Relaxed structures from a DFT study of Ca on Ag's site at the intrinsic stacking fault on (111) in Ag (Fm-3m)

They can include metastable forms, forms that only their symmetry keeps from distorting, and reference structures, such as a clean host or a free molecule. Many lattices were held, and may come from another functional. Learned potentials proposed many of the starting structures, and made any amorphous part.

A periodic cell with the fault and a point defect at one site (131 Ag and 1 Ca atoms), relaxed in r2SCAN:
132
Lattice="8.7106 -5.0291 0 0 10.0582 0 0 0 26.1051" pbc="T T T"
Ag 5.806 -3.353 2.35
Ag 8.71 -3.352 2.347
Ag 4.353 -0.837 2.345
Ag 7.258 -0.837 2.35
Ag 2.905 1.677 2.347
Ag 5.808 1.676 2.35
Ag 1.452 4.189 2.345
Ag 4.356 4.192 2.35
Ag 7.261 4.192 2.345
Ag 0 6.705 2.35
Ag 2.904 6.705 2.35
Ag 1.452 9.219 2.347
Ag 7.257 -4.189 4.713
Ag 5.798 -1.671 4.709
Ag 8.709 -1.676 4.713
Ag 1.452 0.838 4.707
Ag 4.357 0.84 4.713
Ag 7.259 0.838 4.721
Ag 2.906 3.353 4.713
Ag 5.816 3.358 4.709
Ag 1.452 5.857 4.709
Ag 4.355 5.867 4.721
Ag 0.001 8.38 4.713
Ag 2.903 8.38 4.713
Ag 4.348 -2.511 7.093
Ag 7.237 -2.502 7.058
Ag 2.905 -0.001 7.069
Ag 5.8 0.005 7.093
Ag 1.452 2.516 7.069
Ag 4.377 2.527 7.058
Ag 7.266 2.518 7.093
Ag -0.001 5.021 7.093
Ag 2.904 5.021 7.093
Ag 5.814 5.034 7.093
Ag 8.709 5.028 7.069
Ag 1.452 7.518 7.058
Ag 8.673 -3.331 9.399
Ag 2.941 1.698 9.399
Ag 1.452 9.176 9.399
Ag 5.79 -3.336 9.457
Ag 4.326 -0.821 9.482
Ag 7.236 -0.831 9.457
Ag 5.824 1.693 9.457
Ag 1.452 4.157 9.482
Ag 4.378 4.198 9.457
Ag 7.288 4.208 9.482
Ag 0.006 6.682 9.457
Ag 2.898 6.682 9.457
Ag 5.788 -1.666 11.853
Ag 8.657 -1.63 11.851
Ca 1.452 0.838 11.855
Ag 7.259 0.838 11.851
Ag 4.423 0.861 11.851
Ag 8.697 3.283 11.851
Ag 2.957 3.4 11.851
Ag 5.826 3.364 11.853
Ag 1.452 5.846 11.853
Ag 4.355 5.867 11.851
Ag 7.192 5.89 11.851
Ag 2.917 8.312 11.851
Ag 5.789 -3.34 14.249
Ag 4.327 -0.822 14.229
Ag 7.239 -0.829 14.249
Ag 5.825 1.689 14.249
Ag 1.452 4.159 14.229
Ag 4.375 4.2 14.249
Ag 7.287 4.207 14.229
Ag 0.002 6.684 14.249
Ag 2.901 6.684 14.249
Ag 8.669 -3.329 14.304
Ag 2.945 1.7 14.304
Ag 1.452 9.172 14.304
Ag 5.806 -1.676 16.616
Ag 8.71 -1.663 16.64
Ag 1.452 0.838 16.628
Ag 4.367 0.832 16.64
Ag 7.259 0.838 16.623
Ag 8.699 3.345 16.64
Ag 2.904 3.366 16.64
Ag 5.808 3.353 16.616
Ag 1.452 5.866 16.616
Ag 4.355 5.867 16.623
Ag 7.247 5.861 16.64
Ag 2.915 8.374 16.64
Ag 4.36 -2.516 18.997
Ag 7.258 -2.514 18.993
Ag 0.001 0 18.995
Ag 2.903 0 18.995
Ag 5.811 -0.003 18.997
Ag 1.452 2.514 18.995
Ag 4.356 2.515 18.993
Ag 7.254 2.513 18.997
Ag 0.001 5.034 18.997
Ag 2.902 5.034 18.997
Ag 5.804 5.026 18.997
Ag 1.452 7.543 18.993
Ag 5.808 -3.354 21.361
Ag 1.452 -0.839 21.36
Ag 4.355 -0.838 21.359
Ag 7.26 -0.839 21.361
Ag 0 1.677 21.36
Ag 2.904 1.677 21.36
Ag 5.806 1.676 21.361
Ag 1.452 4.191 21.359
Ag 4.354 4.19 21.361
Ag 7.259 4.191 21.359
Ag 0 6.707 21.361
Ag 2.904 6.707 21.361
Ag 7.258 -4.191 23.725
Ag 2.904 -1.677 23.725
Ag 5.807 -1.676 23.725
Ag 1.452 0.838 23.72
Ag 4.356 0.838 23.725
Ag 7.259 0.838 23.724
Ag 0 3.353 23.725
Ag 2.903 3.353 23.725
Ag 5.808 3.353 23.725
Ag 1.452 5.867 23.725
Ag 4.355 5.867 23.724
Ag -0.001 8.382 23.725
Ag 4.355 -2.515 26.089
Ag 7.258 -2.514 26.088
Ag 0.002 0.001 26.087
Ag 2.902 0.001 26.087
Ag 5.807 0.001 26.089
Ag 1.452 2.513 26.087
Ag 4.356 2.515 26.088
Ag 7.259 2.514 26.089
Ag -0.001 5.029 26.089
Ag 2.904 5.029 26.089
Ag 5.807 5.03 26.089
Ag 1.452 7.543 26.088

A periodic cell with the fault and a point defect at one site (131 Ag and 1 Ca atoms), relaxed in r2SCAN:
132
Lattice="8.7106 -5.0291 0 0 10.0582 0 0 0 26.1051" pbc="T T T"
Ag 5.807 -3.353 2.347
Ag 8.709 -3.352 2.343
Ag 4.355 -0.84 2.343
Ag 7.25 -0.833 2.337
Ag 2.904 1.676 2.339
Ag 5.809 1.677 2.343
Ag 1.45 4.192 2.343
Ag 4.357 4.192 2.343
Ag 7.268 4.196 2.337
Ag 0 6.705 2.347
Ag 2.904 6.695 2.337
Ag 1.452 9.218 2.343
Ag 7.264 -4.187 4.72
Ag 5.801 -1.674 4.72
Ag 8.689 -1.664 4.688
Ag 1.45 0.837 4.7
Ag 4.357 0.837 4.7
Ag 7.254 0.842 4.72
Ag 2.904 3.354 4.7
Ag 5.829 3.365 4.688
Ag 1.451 5.861 4.72
Ag 4.356 5.861 4.72
Ag 0.006 8.384 4.72
Ag 2.904 8.357 4.688
Ag 2.904 -0.044 7.03
Ag 1.413 2.537 7.03
Ag 4.394 2.537 7.03
Ag 7.244 -2.502 7.086
Ag 0.023 0.013 7.105
Ag 5.784 0.013 7.105
Ag 8.692 0.006 7.086
Ag 7.273 2.527 7.086
Ag 2.904 5.003 7.105
Ag 5.826 5.035 7.086
Ag 1.456 7.525 7.086
Ag 4.352 7.525 7.086
Ag 5.807 -3.353 9.474
Ag 8.645 -3.352 9.475
Ag 4.387 -0.896 9.475
Ag 7.259 -0.838 9.476
Ca 2.904 1.676 9.481
Ag 5.873 1.678 9.475
Ag 1.418 4.247 9.475
Ag 4.389 4.247 9.475
Ag 7.259 4.191 9.476
Ag 0 6.705 9.474
Ag 2.904 6.705 9.476
Ag 1.42 9.162 9.475
Ag 2.904 -1.651 11.854
Ag 5.822 -1.685 11.867
Ag 1.408 0.813 11.923
Ag 4.399 0.813 11.923
Ag 7.274 0.829 11.867
Ag 0.022 3.34 11.854
Ag 5.785 3.34 11.854
Ag 8.695 3.344 11.867
Ag 2.904 3.403 11.923
Ag 1.452 5.885 11.867
Ag 4.355 5.885 11.867
Ag 7.244 5.858 11.867
Ag 5.807 -3.353 14.245
Ag 7.256 -0.836 14.24
Ag 2.904 1.676 14.249
Ag 7.262 4.193 14.24
Ag 0 6.705 14.245
Ag 2.904 6.702 14.24
Ag 8.699 -3.345 14.265
Ag 4.355 -0.852 14.265
Ag 5.819 1.684 14.265
Ag 1.439 4.197 14.265
Ag 4.368 4.197 14.265
Ag 1.452 9.206 14.265
Ag 5.81 -1.678 16.622
Ag 8.707 -1.674 16.626
Ag 1.453 0.839 16.621
Ag 4.355 0.839 16.621
Ag 7.262 0.837 16.622
Ag 2.904 3.352 16.621
Ag 5.81 3.355 16.626
Ag 8.708 3.351 16.622
Ag 1.452 5.871 16.622
Ag 4.355 5.871 16.622
Ag 7.256 5.866 16.622
Ag 2.904 8.378 16.626
Ag 4.356 -2.514 18.989
Ag 7.259 -2.516 18.989
Ag 0 0 18.986
Ag 2.904 0 18.987
Ag 5.808 0 18.986
Ag 1.452 2.515 18.987
Ag 4.355 2.515 18.987
Ag 7.259 2.513 18.989
Ag 0.001 5.029 18.989
Ag 2.904 5.03 18.986
Ag 5.806 5.029 18.989
Ag 1.451 7.544 18.989
Ag 2.904 1.676 21.349
Ag 5.807 -3.353 21.353
Ag 1.451 -0.838 21.353
Ag 4.356 -0.838 21.353
Ag 7.259 -0.838 21.354
Ag 0 1.675 21.353
Ag 5.807 1.675 21.353
Ag 1.453 4.192 21.353
Ag 4.354 4.192 21.353
Ag 7.259 4.191 21.354
Ag 0 6.705 21.353
Ag 2.904 6.706 21.354
Ag 7.258 -4.191 23.718
Ag 2.904 -1.676 23.716
Ag 5.807 -1.677 23.718
Ag 1.453 0.839 23.716
Ag 4.354 0.839 23.716
Ag 7.259 0.838 23.718
Ag 0 3.353 23.716
Ag 2.904 3.351 23.716
Ag 5.807 3.353 23.716
Ag 1.451 5.868 23.718
Ag 4.356 5.868 23.718
Ag 0 8.381 23.718
Ag 4.355 -2.515 26.084
Ag 7.259 -2.514 26.084
Ag 0.003 0.001 26.079
Ag 2.904 -0.001 26.083
Ag 5.805 0.001 26.079
Ag 1.451 2.515 26.083
Ag 4.356 2.515 26.083
Ag 7.259 2.515 26.084
Ag 0 5.029 26.084
Ag 2.904 5.026 26.079
Ag 5.807 5.029 26.084
Ag 1.452 7.543 26.084

A periodic cell with the fault and a point defect at one site (131 Ag and 1 Ca atoms), relaxed in r2SCAN:
132
Lattice="8.7106 -5.0291 0 0 10.0582 0 0 0 26.1051" pbc="T T T"
Ag 5.785 -3.34 2.315
Ag 1.453 -0.839 2.327
Ag 4.35 -0.834 2.348
Ag 7.258 -0.845 2.348
Ag 0 1.678 2.327
Ag 2.926 1.689 2.315
Ag 5.814 1.679 2.348
Ag 1.453 4.184 2.348
Ag 4.361 4.195 2.348
Ag 7.257 4.19 2.327
Ag 0 6.68 2.315
Ag 2.897 6.708 2.348
Ag 7.22 -4.168 4.656
Ag 2.881 -1.663 4.733
Ag 5.789 -1.67 4.713
Ag 7.262 0.819 4.713
Ag 1.491 0.861 4.656
Ag 4.37 0.851 4.713
Ag 0 3.326 4.733
Ag 2.922 3.359 4.713
Ag 5.83 3.366 4.733
Ag 1.448 5.848 4.713
Ag 4.341 5.88 4.713
Ag 0 8.336 4.656
Ag 4.355 -2.515 7.103
Ag 7.226 -2.458 7.103
Ca 0 0 7.103
Ag 2.969 0 7.103
Ag 5.807 0 7.103
Ag 4.355 2.515 7.103
Ag 7.226 2.458 7.103
Ag 1.485 2.572 7.103
Ag 0 5.029 7.103
Ag 2.904 5.029 7.103
Ag 5.741 5.029 7.103
Ag 1.485 7.487 7.103
Ag 5.83 -3.366 9.474
Ag 1.491 -0.861 9.55
Ag 4.37 -0.851 9.493
Ag 7.262 -0.819 9.493
Ag 0 1.722 9.55
Ag 2.881 1.663 9.474
Ag 5.789 1.67 9.493
Ag 1.448 4.21 9.493
Ag 4.34 4.178 9.493
Ag 7.219 4.168 9.55
Ag 0 6.732 9.474
Ag 2.922 6.699 9.493
Ag 7.258 -4.19 11.882
Ag 2.925 -1.689 11.895
Ag 5.814 -1.678 11.862
Ag 1.453 0.839 11.882
Ag 4.35 0.833 11.862
Ag 7.257 0.845 11.862
Ag 5.786 3.34 11.895
Ag 0 3.378 11.895
Ag 2.897 3.351 11.862
Ag 1.453 5.874 11.862
Ag 4.36 5.862 11.862
Ag 0 8.381 11.882
Ag 5.804 -3.351 14.244
Ag 1.453 -0.839 14.249
Ag 4.359 -0.836 14.25
Ag 7.255 -0.836 14.25
Ag 0 1.678 14.249
Ag 2.906 1.678 14.244
Ag 5.807 1.672 14.25
Ag 1.456 4.193 14.25
Ag 4.352 4.193 14.25
Ag 7.258 4.19 14.249
Ag 0 6.702 14.244
Ag 2.903 6.701 14.25
Ag 7.258 -4.19 16.615
Ag 2.904 -1.677 16.616
Ag 5.808 -1.677 16.617
Ag 1.453 0.839 16.615
Ag 4.355 0.838 16.617
Ag 7.259 0.839 16.617
Ag 0 3.353 16.616
Ag 2.903 3.353 16.617
Ag 5.807 3.352 16.616
Ag 1.452 5.868 16.617
Ag 4.356 5.867 16.617
Ag 0 8.381 16.615
Ag 4.356 -2.515 18.982
Ag 7.26 -2.514 18.982
Ag 0 0 18.977
Ag 2.904 -0.001 18.982
Ag 5.807 0 18.982
Ag 1.451 2.515 18.982
Ag 4.355 2.514 18.982
Ag 7.258 2.515 18.982
Ag 0 5.029 18.982
Ag 2.904 5.029 18.982
Ag 5.807 5.028 18.982
Ag 1.453 7.544 18.982
Ag 5.807 -3.353 21.345
Ag 1.45 -0.837 21.344
Ag 4.356 -0.838 21.347
Ag 7.258 -0.838 21.347
Ag 0 1.675 21.344
Ag 2.903 1.676 21.345
Ag 5.807 1.676 21.347
Ag 1.452 4.191 21.347
Ag 4.355 4.191 21.347
Ag 7.26 4.192 21.344
Ag 0 6.706 21.345
Ag 2.903 6.705 21.347
Ag 7.258 -4.19 23.711
Ag 2.901 -1.675 23.707
Ag 5.807 -1.676 23.712
Ag 1.453 0.839 23.711
Ag 4.356 0.838 23.712
Ag 7.259 0.838 23.712
Ag 0 3.35 23.707
Ag 2.904 3.353 23.712
Ag 5.81 3.354 23.707
Ag 1.452 5.867 23.712
Ag 4.355 5.867 23.712
Ag 0 8.381 23.711
Ag 4.346 -2.509 26.07
Ag 7.257 -2.514 26.076
Ag 0 0 26.072
Ag 2.905 0.001 26.076
Ag 5.807 0 26.08
Ag 1.454 2.516 26.076
Ag 4.365 2.52 26.07
Ag 7.259 2.512 26.076
Ag 0 5.018 26.07
Ag 2.904 5.029 26.08
Ag 5.805 5.03 26.076
Ag 1.452 7.541 26.076

A periodic cell with the fault and a point defect at one site (131 Ag and 1 Ca atoms), relaxed in r2SCAN:
132
Lattice="8.7106 -5.0291 0 0 10.0582 0 0 0 26.1051" pbc="T T T"
Ag 5.807 -3.353 2.359
Ag 8.645 -3.353 2.359
Ag 4.388 -0.895 2.359
Ag 7.259 -0.838 2.359
Ca 2.904 1.676 2.36
Ag 5.873 1.676 2.359
Ag 1.419 4.248 2.359
Ag 4.388 4.248 2.359
Ag 7.259 4.191 2.359
Ag 0 6.705 2.359
Ag 2.904 6.705 2.359
Ag 1.419 9.163 2.359
Ag 5.826 -1.683 4.748
Ag 2.904 -1.65 4.729
Ag 7.274 0.825 4.748
Ag 0.023 3.339 4.729
Ag 5.784 3.339 4.729
Ag 8.692 3.346 4.748
Ag 1.455 5.887 4.748
Ag 4.352 5.887 4.748
Ag 7.244 5.854 4.748
Ag 1.412 0.815 4.807
Ag 4.395 0.815 4.807
Ag 2.904 3.398 4.807
Ag 4.356 -2.508 7.114
Ag 7.264 -2.519 7.114
Ag 2.904 -0.002 7.135
Ag 5.829 -0.013 7.147
Ag 1.45 2.516 7.135
Ag 4.357 2.516 7.135
Ag 7.254 2.51 7.114
Ag 0.006 5.027 7.114
Ag 5.801 5.027 7.114
Ag 8.688 5.016 7.147
Ag 2.904 5.055 7.147
Ag 1.451 7.55 7.114
Ag 5.807 -3.353 9.487
Ag 8.709 -3.354 9.491
Ag 4.357 -0.839 9.491
Ag 7.268 -0.843 9.497
Ag 2.904 1.676 9.495
Ag 5.809 1.675 9.491
Ag 1.452 4.193 9.491
Ag 4.355 4.193 9.491
Ag 7.25 4.186 9.497
Ag 0 6.705 9.487
Ag 2.904 6.716 9.497
Ag 1.45 9.219 9.491
Ag 7.259 -4.191 11.86
Ag 2.904 -1.673 11.864
Ag 5.807 -1.677 11.86
Ag 1.451 0.838 11.859
Ag 4.356 0.838 11.859
Ag 7.259 0.838 11.86
Ag 0.003 3.351 11.864
Ag 2.904 3.354 11.859
Ag 5.804 3.351 11.864
Ag 1.452 5.868 11.86
Ag 4.355 5.868 11.86
Ag 0 8.382 11.86
Ag 5.807 -3.353 14.233
Ag 1.45 -0.838 14.235
Ag 4.357 -0.838 14.235
Ag 7.26 -0.839 14.234
Ag -0.001 1.675 14.235
Ag 2.904 1.676 14.23
Ag 5.808 1.675 14.235
Ag 1.453 4.192 14.235
Ag 4.354 4.192 14.235
Ag 7.258 4.19 14.234
Ag 0 6.705 14.233
Ag 2.904 6.706 14.234
Ag 7.258 -4.191 16.603
Ag 2.904 -1.676 16.601
Ag 5.807 -1.677 16.603
Ag 1.453 0.839 16.601
Ag 4.354 0.839 16.601
Ag 7.26 0.838 16.603
Ag 0 3.353 16.601
Ag 2.904 3.351 16.601
Ag 5.807 3.353 16.601
Ag 1.451 5.868 16.603
Ag 4.356 5.868 16.603
Ag 0 8.381 16.603
Ag 4.355 -2.515 18.969
Ag 7.259 -2.515 18.969
Ag 0.002 0.001 18.965
Ag 2.904 -0.001 18.969
Ag 5.805 0.001 18.965
Ag 1.451 2.515 18.969
Ag 4.356 2.515 18.969
Ag 7.259 2.515 18.969
Ag 0 5.029 18.969
Ag 2.904 5.026 18.965
Ag 5.807 5.029 18.969
Ag 1.452 7.543 18.969
Ag 5.807 -3.353 21.338
Ag 8.709 -3.352 21.333
Ag 4.355 -0.84 21.333
Ag 7.25 -0.833 21.327
Ag 2.904 1.676 21.33
Ag 5.809 1.677 21.333
Ag 1.45 4.192 21.333
Ag 4.357 4.192 21.333
Ag 7.268 4.196 21.327
Ag 0 6.705 21.338
Ag 2.904 6.695 21.327
Ag 1.452 9.218 21.333
Ag 7.265 -4.186 23.71
Ag 5.8 -1.674 23.71
Ag 8.688 -1.663 23.677
Ag 1.45 0.837 23.689
Ag 4.357 0.837 23.689
Ag 7.253 0.843 23.71
Ag 2.904 3.355 23.689
Ag 5.83 3.366 23.677
Ag 1.451 5.86 23.71
Ag 4.356 5.86 23.71
Ag 0.007 8.385 23.71
Ag 2.904 8.356 23.677
Ag 2.904 -0.046 26.017
Ag 1.412 2.537 26.017
Ag 4.395 2.537 26.017
Ag 7.244 -2.502 26.075
Ag 0.023 0.014 26.094
Ag 5.784 0.014 26.094
Ag 8.692 0.007 26.075
Ag 7.274 2.527 26.075
Ag 2.904 5.002 26.094
Ag 5.826 5.036 26.075
Ag 1.455 7.524 26.075
Ag 4.352 7.524 26.075

A periodic cell with the fault and a point defect at one site (131 Ag and 1 Ca atoms), relaxed in r2SCAN:
132
Lattice="8.7106 -5.0291 0 0 10.0582 0 0 0 26.1051" pbc="T T T"
Ag 5.83 -3.366 2.357
Ag 1.491 -0.861 2.435
Ag 4.37 -0.851 2.377
Ag 7.263 -0.819 2.377
Ag 0 1.722 2.435
Ag 2.88 1.663 2.357
Ag 5.788 1.67 2.377
Ag 1.448 4.21 2.377
Ag 4.34 4.178 2.377
Ag 7.22 4.168 2.435
Ag 0 6.732 2.357
Ag 2.922 6.699 2.377
Ag 5.814 -1.679 4.742
Ag 4.35 0.834 4.742
Ag 7.258 0.845 4.742
Ag 2.897 3.35 4.742
Ag 1.453 5.874 4.742
Ag 4.361 5.863 4.742
Ag 7.257 -4.19 4.763
Ag 2.926 -1.689 4.775
Ag 1.454 0.839 4.763
Ag 5.785 3.34 4.775
Ag 0 3.378 4.775
Ag 0 8.38 4.763
Ag 4.365 -2.52 7.125
Ag 7.259 -2.512 7.118
Ag 0 0 7.122
Ag 2.905 -0.001 7.118
Ag 5.807 0 7.114
Ag 1.452 2.517 7.118
Ag 4.346 2.509 7.125
Ag 7.257 2.513 7.118
Ag 0 5.04 7.125
Ag 2.904 5.029 7.114
Ag 5.805 5.028 7.118
Ag 1.454 7.543 7.118
Ag 5.809 -3.354 9.487
Ag 1.453 -0.839 9.484
Ag 4.356 -0.838 9.483
Ag 7.259 -0.838 9.483
Ag 0 1.677 9.484
Ag 2.901 1.675 9.487
Ag 5.807 1.676 9.483
Ag 1.452 4.191 9.483
Ag 4.355 4.191 9.483
Ag 7.258 4.19 9.484
Ag 0 6.708 9.487
Ag 2.904 6.705 9.483
Ag 7.26 -4.191 11.854
Ag 2.904 -1.677 11.855
Ag 5.807 -1.676 11.853
Ag 1.451 0.838 11.854
Ag 4.356 0.838 11.853
Ag 7.258 0.838 11.853
Ag 0 3.353 11.855
Ag 2.903 3.353 11.853
Ag 5.807 3.353 11.855
Ag 1.453 5.867 11.853
Ag 4.355 5.867 11.853
Ag 0 8.383 11.854
Ag 5.807 -3.353 14.226
Ag 1.451 -0.838 14.226
Ag 4.356 -0.838 14.228
Ag 7.258 -0.838 14.228
Ag 0 1.675 14.226
Ag 2.904 1.677 14.226
Ag 5.807 1.676 14.228
Ag 1.453 4.191 14.228
Ag 4.355 4.191 14.228
Ag 7.26 4.191 14.226
Ag 0 6.705 14.226
Ag 2.903 6.705 14.228
Ag 7.258 -4.19 16.597
Ag 2.901 -1.675 16.593
Ag 5.807 -1.676 16.598
Ag 1.453 0.839 16.597
Ag 4.356 0.838 16.598
Ag 7.259 0.838 16.598
Ag 0 3.35 16.593
Ag 2.904 3.353 16.598
Ag 5.809 3.354 16.593
Ag 1.452 5.867 16.598
Ag 4.355 5.867 16.598
Ag 0 8.381 16.597
Ag 4.346 -2.509 18.956
Ag 7.257 -2.513 18.962
Ag 0 0 18.958
Ag 2.905 0.001 18.962
Ag 5.807 0 18.967
Ag 1.454 2.516 18.962
Ag 4.365 2.52 18.956
Ag 7.259 2.512 18.962
Ag 0 5.018 18.956
Ag 2.904 5.029 18.967
Ag 5.805 5.03 18.962
Ag 1.452 7.541 18.962
Ag 5.785 -3.34 21.306
Ag 1.454 -0.839 21.318
Ag 4.35 -0.834 21.339
Ag 7.258 -0.845 21.339
Ag 0 1.678 21.318
Ag 2.926 1.689 21.306
Ag 5.814 1.679 21.339
Ag 1.453 4.184 21.339
Ag 4.361 4.195 21.339
Ag 7.257 4.19 21.318
Ag 0 6.68 21.306
Ag 2.897 6.708 21.339
Ag 7.22 -4.168 23.646
Ag 1.491 0.861 23.646
Ag 0 8.336 23.646
Ag 2.88 -1.663 23.723
Ag 5.788 -1.67 23.704
Ag 7.263 0.819 23.704
Ag 4.37 0.851 23.704
Ag 0 3.326 23.723
Ag 2.922 3.359 23.704
Ag 5.83 3.366 23.723
Ag 1.448 5.848 23.704
Ag 4.34 5.88 23.704
Ag 4.355 -2.515 26.093
Ag 7.226 -2.458 26.093
Ca 0 0 26.093
Ag 2.969 0 26.093
Ag 5.807 0 26.093
Ag 4.355 2.515 26.093
Ag 7.226 2.458 26.093
Ag 1.485 2.571 26.093
Ag 0 5.029 26.093
Ag 2.904 5.029 26.093
Ag 5.742 5.029 26.093
Ag 1.485 7.487 26.093
